Relaxed structures from a DFT study of these cases:
- the reaction Sn(CH3COO)* + CH3COOH(g) → Sn(CH3COO)2* + H* (on O) at a top Sn atom (originally bonded to 5 O) on bare rutile SnO2(110)
- a top Sn atom (originally bonded to 5 O) carrying 1 CH3COO (the surface has 1 H on its O atoms) on bare rutile SnO2(110)
- a top Sn atom (originally bonded to 5 O) carrying 2 CH3COO (the surface has 2 H on its O atoms) on bare rutile SnO2(110)

They can include metastable forms and reference structures, such as a clean host or a free molecule. Learned potentials proposed many of the starting structures, and made any amorphous part.

A slab (C4H8O100Sn48), relaxed in r2SCAN+rVV10 with the first 72 atoms held:
160
Lattice="11.7086 0 0 4.0184 10.9974 0 0 0 32.5" pbc="T T F"
O 7.163 0.916 6
O 9.784 2.749 6
O 12.405 4.582 6
O 3.318 6.415 6
O 5.939 8.248 6
O 8.56 10.081 6
Sn 5.852 0 7.164
Sn 8.473 1.833 7.164
Sn 11.095 3.666 7.164
Sn 13.716 5.498 7.164
Sn 4.628 7.331 7.164
Sn 7.25 9.164 7.164
O 9.682 0.104 7.285
O 4.644 1.728 7.286
O 12.303 1.937 7.285
O 7.265 3.561 7.286
O 3.216 3.77 7.285
O 9.886 5.394 7.286
O 5.837 5.603 7.285
O 12.507 7.226 7.286
O 8.458 7.436 7.285
O 3.42 9.059 7.286
O 11.079 9.269 7.285
O 6.041 10.892 7.286
Sn 11.706 0 7.57
Sn 2.619 1.833 7.57
Sn 5.24 3.666 7.57
Sn 7.861 5.498 7.57
Sn 10.482 7.331 7.57
Sn 13.104 9.164 7.57
O 7.163 0.916 8.616
O 9.784 2.749 8.616
O 12.405 4.582 8.616
O 3.318 6.415 8.616
O 5.939 8.248 8.616
O 8.56 10.08 8.616
O 11.706 0 9.556
O 2.619 1.833 9.556
O 5.24 3.666 9.556
O 7.861 5.499 9.556
O 10.482 7.332 9.556
O 13.103 9.165 9.556
Sn 7.163 0.916 10.634
Sn 9.784 2.749 10.634
Sn 12.405 4.582 10.634
Sn 3.317 6.415 10.634
Sn 5.939 8.248 10.634
Sn 8.56 10.081 10.634
O 9.226 0.756 10.745
O 5.099 1.077 10.744
O 11.847 2.589 10.745
O 7.72 2.91 10.744
O 2.76 4.421 10.745
O 10.341 4.743 10.744
O 5.381 6.254 10.745
O 12.962 6.576 10.744
O 8.002 8.087 10.745
O 3.875 8.409 10.744
O 10.623 9.92 10.745
O 6.496 10.242 10.744
Sn 1.308 0.916 10.898
Sn 3.929 2.749 10.898
Sn 6.551 4.582 10.898
Sn 9.172 6.415 10.898
Sn 11.793 8.248 10.898
Sn 14.414 10.081 10.898
O 11.706 0 12.166
O 2.619 1.833 12.166
O 5.24 3.666 12.166
O 7.861 5.498 12.166
O 10.482 7.331 12.166
O 13.104 9.164 12.166
O 7.177 0.928 12.718
O 9.782 2.75 12.734
O 12.424 4.555 12.743
O 3.332 6.401 12.73
O 5.931 8.223 12.72
O 8.56 10.083 12.711
Sn 5.858 0.003 13.968
Sn 8.486 1.836 14.028
Sn 11.085 3.653 14.026
Sn 2.024 5.504 14.012
Sn 4.624 7.32 14.029
Sn 7.245 9.159 13.972
O 9.647 0.155 14.146
O 4.689 1.68 14.127
O 9.938 5.348 14.124
O 12.538 7.166 14.134
O 8.415 7.49 14.117
O 3.461 8.997 14.13
O 11.044 9.33 14.127
O 6.075 10.827 14.099
Sn 2.623 1.81 14.228
O 12.275 2 14.166
O 7.294 3.504 14.159
O 3.17 3.811 14.2
Sn 7.878 5.492 14.228
O 5.805 5.641 14.179
Sn 10.469 7.354 14.23
Sn 13.11 9.156 14.244
Sn 4.016 10.992 14.248
Sn 5.238 3.662 14.25
O 7.139 0.912 15.311
O 5.967 8.243 15.318
O 8.561 10.083 15.315
O 9.772 2.77 15.38
O 12.364 4.656 15.387
O 3.33 6.388 15.371
H 11.901 5.408 15.803
O 2.686 1.695 16.23
O 7.933 5.492 16.237
O 10.48 7.312 16.243
O 5.247 3.626 16.314
O 13.106 9.135 16.252
O 4.046 10.958 16.255
Sn 7.198 0.884 17.29
Sn 5.955 8.206 17.303
Sn 8.571 10.061 17.303
O 11.915 2.644 17.42
Sn 9.852 2.741 17.431
Sn 3.275 6.385 17.415
O 12.926 6.41 17.419
O 9.198 0.754 17.467
O 7.738 2.833 17.548
O 5.373 6.253 17.531
O 3.949 8.351 17.49
O 5.163 1.019 17.633
Sn 3.88 2.683 17.606
Sn 6.632 4.591 17.591
O 10.471 4.71 17.644
O 7.989 8.111 17.584
O 10.597 9.946 17.579
O 6.55 10.158 17.626
Sn 1.294 0.9 17.687
O 2.741 4.393 17.674
Sn 9.228 6.384 17.732
Sn 11.83 8.182 17.672
Sn 14.43 10.049 17.687
Sn 12.452 4.498 18.248
O 11.689 0.006 18.88
O 2.624 1.822 18.867
O 5.29 3.61 18.908
O 7.857 5.475 18.862
O 10.512 7.337 18.892
O 13.154 9.071 18.863
O 9.845 2.55 19.514
O 3.315 6.493 19.521
H 4.923 4.153 19.615
O 11.862 3.435 20.007
O 13 5.619 19.995
C 10.852 2.724 20.269
C 13.991 6.352 20.258
H 13.63 8.144 21.226
H 11.199 0.983 21.34
C 13.954 7.141 21.523
C 10.846 1.993 21.57
H 9.833 1.92 21.959
H 3.241 7.221 21.952
H 13.24 6.722 22.225
H 11.52 2.458 22.283

A slab (C4H8O100Sn48), relaxed in r2SCAN+rVV10 with the first 72 atoms held:
160
Lattice="11.7086 0 0 4.0184 10.9974 0 0 0 32.5" pbc="T T F"
O 7.163 0.916 6
O 9.784 2.749 6
O 12.405 4.582 6
O 3.318 6.415 6
O 5.939 8.248 6
O 8.56 10.081 6
Sn 5.852 0 7.164
Sn 8.473 1.833 7.164
Sn 11.095 3.666 7.164
Sn 13.716 5.498 7.164
Sn 4.628 7.331 7.164
Sn 7.25 9.164 7.164
O 9.682 0.104 7.285
O 4.644 1.728 7.286
O 12.303 1.937 7.285
O 7.265 3.561 7.286
O 3.216 3.77 7.285
O 9.886 5.394 7.286
O 5.837 5.603 7.285
O 12.507 7.226 7.286
O 8.458 7.436 7.285
O 3.42 9.059 7.286
O 11.079 9.269 7.285
O 6.041 10.892 7.286
Sn 11.706 0 7.57
Sn 2.619 1.833 7.57
Sn 5.24 3.666 7.57
Sn 7.861 5.498 7.57
Sn 10.482 7.331 7.57
Sn 13.104 9.164 7.57
O 7.163 0.916 8.616
O 9.784 2.749 8.616
O 12.405 4.582 8.616
O 3.318 6.415 8.616
O 5.939 8.248 8.616
O 8.56 10.08 8.616
O 11.706 0 9.556
O 2.619 1.833 9.556
O 5.24 3.666 9.556
O 7.861 5.499 9.556
O 10.482 7.332 9.556
O 13.103 9.165 9.556
Sn 7.163 0.916 10.634
Sn 9.784 2.749 10.634
Sn 12.405 4.582 10.634
Sn 3.317 6.415 10.634
Sn 5.939 8.248 10.634
Sn 8.56 10.081 10.634
O 9.226 0.756 10.745
O 5.099 1.077 10.744
O 11.847 2.589 10.745
O 7.72 2.91 10.744
O 2.76 4.421 10.745
O 10.341 4.743 10.744
O 5.381 6.254 10.745
O 12.962 6.576 10.744
O 8.002 8.087 10.745
O 3.875 8.409 10.744
O 10.623 9.92 10.745
O 6.496 10.242 10.744
Sn 1.308 0.916 10.898
Sn 3.929 2.749 10.898
Sn 6.551 4.582 10.898
Sn 9.172 6.415 10.898
Sn 11.793 8.248 10.898
Sn 14.414 10.081 10.898
O 11.706 0 12.166
O 2.619 1.833 12.166
O 5.24 3.666 12.166
O 7.861 5.498 12.166
O 10.482 7.331 12.166
O 13.104 9.164 12.166
O 7.177 0.929 12.718
O 9.782 2.75 12.734
O 12.424 4.556 12.743
O 3.332 6.401 12.73
O 5.931 8.224 12.72
O 8.56 10.083 12.712
Sn 5.858 0.003 13.969
Sn 8.486 1.836 14.028
Sn 11.085 3.653 14.026
Sn 2.024 5.504 14.011
Sn 4.624 7.32 14.029
Sn 7.245 9.159 13.972
O 9.647 0.155 14.146
O 4.689 1.68 14.127
O 9.938 5.348 14.125
O 12.538 7.166 14.134
O 8.415 7.49 14.117
O 3.46 8.998 14.13
O 11.044 9.33 14.127
O 6.075 10.827 14.099
Sn 2.623 1.811 14.228
O 12.275 2 14.166
O 7.294 3.504 14.16
O 3.17 3.811 14.2
Sn 7.878 5.492 14.228
O 5.805 5.642 14.179
Sn 10.468 7.355 14.23
Sn 13.11 9.156 14.244
Sn 4.016 10.993 14.247
Sn 5.238 3.662 14.25
O 7.139 0.912 15.311
O 5.967 8.243 15.318
O 8.561 10.083 15.316
O 9.772 2.77 15.38
O 12.364 4.656 15.387
O 3.33 6.388 15.37
H 11.901 5.408 15.803
O 2.686 1.696 16.23
O 7.933 5.492 16.238
O 10.479 7.313 16.243
O 5.247 3.627 16.315
O 13.105 9.136 16.252
O 4.046 10.959 16.255
Sn 7.198 0.884 17.29
Sn 5.955 8.207 17.302
Sn 8.571 10.062 17.303
O 11.915 2.645 17.421
Sn 9.852 2.742 17.431
Sn 3.274 6.386 17.414
O 12.925 6.41 17.418
O 9.198 0.755 17.469
O 7.738 2.833 17.549
O 5.373 6.253 17.531
O 3.949 8.352 17.488
O 5.163 1.02 17.633
Sn 3.88 2.683 17.607
Sn 6.632 4.592 17.591
O 10.471 4.71 17.644
O 7.988 8.111 17.585
O 10.597 9.946 17.58
O 6.549 10.158 17.626
Sn 1.294 0.9 17.687
O 2.741 4.394 17.675
Sn 9.227 6.385 17.732
Sn 11.829 8.183 17.671
Sn 14.429 10.049 17.686
Sn 12.452 4.499 18.248
O 11.689 0.006 18.88
O 2.624 1.822 18.866
O 5.289 3.611 18.909
O 7.857 5.475 18.862
O 10.511 7.337 18.892
O 13.154 9.071 18.863
O 9.847 2.555 19.515
O 3.312 6.496 19.52
H 4.919 4.157 19.613
O 11.867 3.435 20.008
O 12.997 5.626 19.994
C 10.854 2.728 20.27
C 13.987 6.359 20.255
H 13.642 8.162 21.205
H 11.099 0.967 21.344
C 13.948 7.157 21.514
C 10.837 2.003 21.575
H 9.834 2.015 21.997
H 3.233 7.226 21.953
H 13.222 6.756 22.213
H 11.567 2.42 22.263

A slab (C4H8O100Sn48), relaxed in r2SCAN+rVV10 with the first 72 atoms held:
160
Lattice="11.7086 0 0 4.0184 10.9974 0 0 0 32.5" pbc="T T F"
O 7.163 0.916 6
O 9.784 2.749 6
O 12.405 4.582 6
O 3.318 6.415 6
O 5.939 8.248 6
O 8.56 10.081 6
Sn 5.852 0 7.164
Sn 8.473 1.833 7.164
Sn 11.095 3.666 7.164
Sn 13.716 5.498 7.164
Sn 4.628 7.331 7.164
Sn 7.25 9.164 7.164
O 9.682 0.104 7.285
O 4.644 1.728 7.286
O 12.303 1.937 7.285
O 7.265 3.561 7.286
O 3.216 3.77 7.285
O 9.886 5.394 7.286
O 5.837 5.603 7.285
O 12.507 7.226 7.286
O 8.458 7.436 7.285
O 3.42 9.059 7.286
O 11.079 9.269 7.285
O 6.041 10.892 7.286
Sn 11.706 0 7.57
Sn 2.619 1.833 7.57
Sn 5.24 3.666 7.57
Sn 7.861 5.498 7.57
Sn 10.482 7.331 7.57
Sn 13.104 9.164 7.57
O 7.163 0.916 8.616
O 9.784 2.749 8.616
O 12.405 4.582 8.616
O 3.318 6.415 8.616
O 5.939 8.248 8.616
O 8.56 10.08 8.616
O 11.706 0 9.556
O 2.619 1.833 9.556
O 5.24 3.666 9.556
O 7.861 5.499 9.556
O 10.482 7.332 9.556
O 13.103 9.165 9.556
Sn 7.163 0.916 10.634
Sn 9.784 2.749 10.634
Sn 12.405 4.582 10.634
Sn 3.317 6.415 10.634
Sn 5.939 8.248 10.634
Sn 8.56 10.081 10.634
O 9.226 0.756 10.745
O 5.099 1.077 10.744
O 11.847 2.589 10.745
O 7.72 2.91 10.744
O 2.76 4.421 10.745
O 10.341 4.743 10.744
O 5.381 6.254 10.745
O 12.962 6.576 10.744
O 8.002 8.087 10.745
O 3.875 8.409 10.744
O 10.623 9.92 10.745
O 6.496 10.242 10.744
Sn 1.308 0.916 10.898
Sn 3.929 2.749 10.898
Sn 6.551 4.582 10.898
Sn 9.172 6.415 10.898
Sn 11.793 8.248 10.898
Sn 14.414 10.081 10.898
O 11.706 0 12.166
O 2.619 1.833 12.166
O 5.24 3.666 12.166
O 7.861 5.498 12.166
O 10.482 7.331 12.166
O 13.104 9.164 12.166
O 7.18 0.925 12.713
O 9.802 2.793 12.745
O 3.276 6.422 12.739
O 5.917 8.243 12.714
O 8.561 10.08 12.708
O 12.379 4.602 12.752
Sn 5.849 0.02 13.96
Sn 8.485 1.867 13.998
Sn 2.006 5.459 14.038
Sn 4.603 7.328 14.007
Sn 7.236 9.171 13.961
O 9.646 0.184 14.111
O 4.685 1.68 14.12
O 12.267 1.991 14.139
O 7.286 3.518 14.132
Sn 11.102 3.681 14.11
O 3.183 3.81 14.13
O 5.788 5.666 14.113
O 8.409 7.504 14.127
O 3.44 9.01 14.137
O 11.031 9.33 14.117
O 6.077 10.837 14.121
Sn 11.704 0.009 14.237
Sn 2.618 1.83 14.239
Sn 5.234 3.674 14.25
O 9.916 5.375 14.197
Sn 7.846 5.503 14.224
Sn 10.457 7.354 14.237
Sn 13.097 9.207 14.219
O 12.539 7.182 14.309
O 7.144 0.915 15.307
O 5.956 8.256 15.307
O 8.56 10.089 15.308
O 9.712 2.784 15.381
O 12.418 4.603 15.417
O 3.344 6.4 15.376
H 12.809 6.769 16.069
O 2.682 1.78 16.243
O 7.798 5.532 16.233
O 13.048 9.294 16.227
O 4.028 10.95 16.241
O 5.217 3.696 16.269
O 10.389 7.473 16.295
O 12.91 6.662 17.047
O 11.793 2.592 17.195
Sn 7.135 0.973 17.283
Sn 5.935 8.288 17.284
Sn 8.509 10.156 17.282
Sn 9.768 2.764 17.43
Sn 3.366 6.431 17.419
O 9.126 0.786 17.547
O 2.673 4.516 17.547
O 10.373 4.785 17.501
O 3.92 8.418 17.475
Sn 1.27 0.961 17.64
O 5.12 1.069 17.601
O 7.709 2.886 17.568
Sn 12.378 4.512 17.572
O 5.398 6.361 17.587
Sn 9.103 6.409 17.584
O 7.98 8.191 17.615
Sn 11.76 8.401 17.592
O 6.508 10.216 17.605
Sn 3.89 2.796 17.697
Sn 6.526 4.599 17.729
O 10.528 10.027 17.655
Sn 14.414 10.116 17.689
O 2.569 1.865 18.84
O 13.113 9.089 18.84
O 11.671 0.078 18.862
O 5.179 3.727 18.885
O 7.885 5.527 18.858
O 10.449 7.409 18.89
O 10.006 2.722 19.49
O 12.625 6.026 19.456
O 3.084 6.59 19.457
H 10.973 6.822 19.468
O 12.065 3.653 19.587
C 13.646 6.494 20.016
C 11.113 2.996 20.074
H 11.643 1.417 21.317
H 13.419 8.098 21.326
C 13.555 7.017 21.411
C 11.281 2.441 21.45
H 12.706 6.584 21.933
H 2.775 6.831 21.945
H 10.325 2.403 21.968
H 12.023 3.007 22.006

A slab (C4H8O100Sn48), relaxed in r2SCAN+rVV10 with the first 72 atoms held:
160
Lattice="11.7086 0 0 4.0184 10.9974 0 0 0 32.5" pbc="T T F"
O 7.163 0.916 6
O 9.784 2.749 6
O 12.405 4.582 6
O 3.318 6.415 6
O 5.939 8.248 6
O 8.56 10.081 6
Sn 5.852 0 7.164
Sn 8.473 1.833 7.164
Sn 11.095 3.666 7.164
Sn 13.716 5.498 7.164
Sn 4.628 7.331 7.164
Sn 7.25 9.164 7.164
O 9.682 0.104 7.285
O 4.644 1.728 7.286
O 12.303 1.937 7.285
O 7.265 3.561 7.286
O 3.216 3.77 7.285
O 9.886 5.394 7.286
O 5.837 5.603 7.285
O 12.507 7.226 7.286
O 8.458 7.436 7.285
O 3.42 9.059 7.286
O 11.079 9.269 7.285
O 6.041 10.892 7.286
Sn 11.706 0 7.57
Sn 2.619 1.833 7.57
Sn 5.24 3.666 7.57
Sn 7.861 5.498 7.57
Sn 10.482 7.331 7.57
Sn 13.104 9.164 7.57
O 7.163 0.916 8.616
O 9.784 2.749 8.616
O 12.405 4.582 8.616
O 3.318 6.415 8.616
O 5.939 8.248 8.616
O 8.56 10.08 8.616
O 11.706 0 9.556
O 2.619 1.833 9.556
O 5.24 3.666 9.556
O 7.861 5.499 9.556
O 10.482 7.332 9.556
O 13.103 9.165 9.556
Sn 7.163 0.916 10.634
Sn 9.784 2.749 10.634
Sn 12.405 4.582 10.634
Sn 3.317 6.415 10.634
Sn 5.939 8.248 10.634
Sn 8.56 10.081 10.634
O 9.226 0.756 10.745
O 5.099 1.077 10.744
O 11.847 2.589 10.745
O 7.72 2.91 10.744
O 2.76 4.421 10.745
O 10.341 4.743 10.744
O 5.381 6.254 10.745
O 12.962 6.576 10.744
O 8.002 8.087 10.745
O 3.875 8.409 10.744
O 10.623 9.92 10.745
O 6.496 10.242 10.744
Sn 1.308 0.916 10.898
Sn 3.929 2.749 10.898
Sn 6.551 4.582 10.898
Sn 9.172 6.415 10.898
Sn 11.793 8.248 10.898
Sn 14.414 10.081 10.898
O 11.706 0 12.166
O 2.619 1.833 12.166
O 5.24 3.666 12.166
O 7.861 5.498 12.166
O 10.482 7.331 12.166
O 13.104 9.164 12.166
O 7.18 0.925 12.713
O 9.802 2.793 12.745
O 3.276 6.422 12.739
O 5.917 8.243 12.714
O 8.561 10.08 12.708
O 12.38 4.601 12.751
Sn 5.849 0.02 13.961
Sn 8.485 1.867 13.997
Sn 2.006 5.459 14.039
Sn 4.603 7.328 14.008
Sn 7.236 9.171 13.961
O 9.645 0.184 14.112
O 4.685 1.68 14.12
O 12.267 1.992 14.139
O 7.286 3.518 14.132
Sn 11.103 3.682 14.11
O 3.183 3.811 14.13
O 5.788 5.666 14.114
O 8.409 7.504 14.127
O 3.441 9.01 14.137
O 11.031 9.33 14.117
O 6.077 10.837 14.121
Sn 11.704 0.009 14.237
Sn 2.618 1.831 14.239
O 9.916 5.376 14.197
Sn 7.846 5.503 14.225
Sn 10.457 7.354 14.237
Sn 13.097 9.206 14.219
Sn 5.234 3.674 14.251
O 12.538 7.182 14.308
O 7.144 0.915 15.306
O 5.956 8.256 15.307
O 8.56 10.089 15.309
O 9.712 2.784 15.379
O 12.418 4.603 15.418
O 3.344 6.4 15.377
H 12.807 6.765 16.074
O 2.683 1.78 16.243
O 7.798 5.532 16.234
O 13.048 9.292 16.227
O 4.029 10.95 16.24
O 5.217 3.697 16.27
O 10.388 7.473 16.295
O 12.909 6.661 17.052
O 11.793 2.592 17.194
Sn 7.135 0.973 17.283
Sn 5.935 8.288 17.284
Sn 8.508 10.155 17.282
Sn 9.767 2.765 17.427
Sn 3.367 6.431 17.419
O 9.127 0.785 17.539
O 2.673 4.516 17.55
O 10.373 4.784 17.5
O 3.92 8.418 17.474
Sn 1.271 0.961 17.638
O 5.12 1.069 17.602
O 7.709 2.886 17.566
Sn 12.378 4.51 17.576
O 5.399 6.362 17.589
Sn 9.104 6.409 17.586
O 7.98 8.19 17.617
Sn 11.76 8.402 17.593
O 6.508 10.216 17.608
Sn 3.891 2.796 17.698
Sn 6.526 4.599 17.731
O 10.528 10.026 17.655
Sn 14.414 10.117 17.687
O 2.568 1.864 18.84
O 13.113 9.093 18.84
O 11.672 0.077 18.861
O 5.178 3.728 18.886
O 7.889 5.523 18.859
O 10.452 7.407 18.891
O 10.004 2.711 19.484
O 12.631 6.025 19.468
O 3.089 6.596 19.456
H 10.978 6.821 19.47
O 12.06 3.647 19.59
C 13.654 6.497 20.021
C 11.113 2.975 20.068
H 11.752 1.404 21.265
H 13.367 8.096 21.328
C 11.294 2.384 21.428
C 13.569 7.025 21.415
H 10.335 2.237 21.917
H 2.813 6.901 21.923
H 11.969 2.989 22.027
H 12.762 6.546 21.962
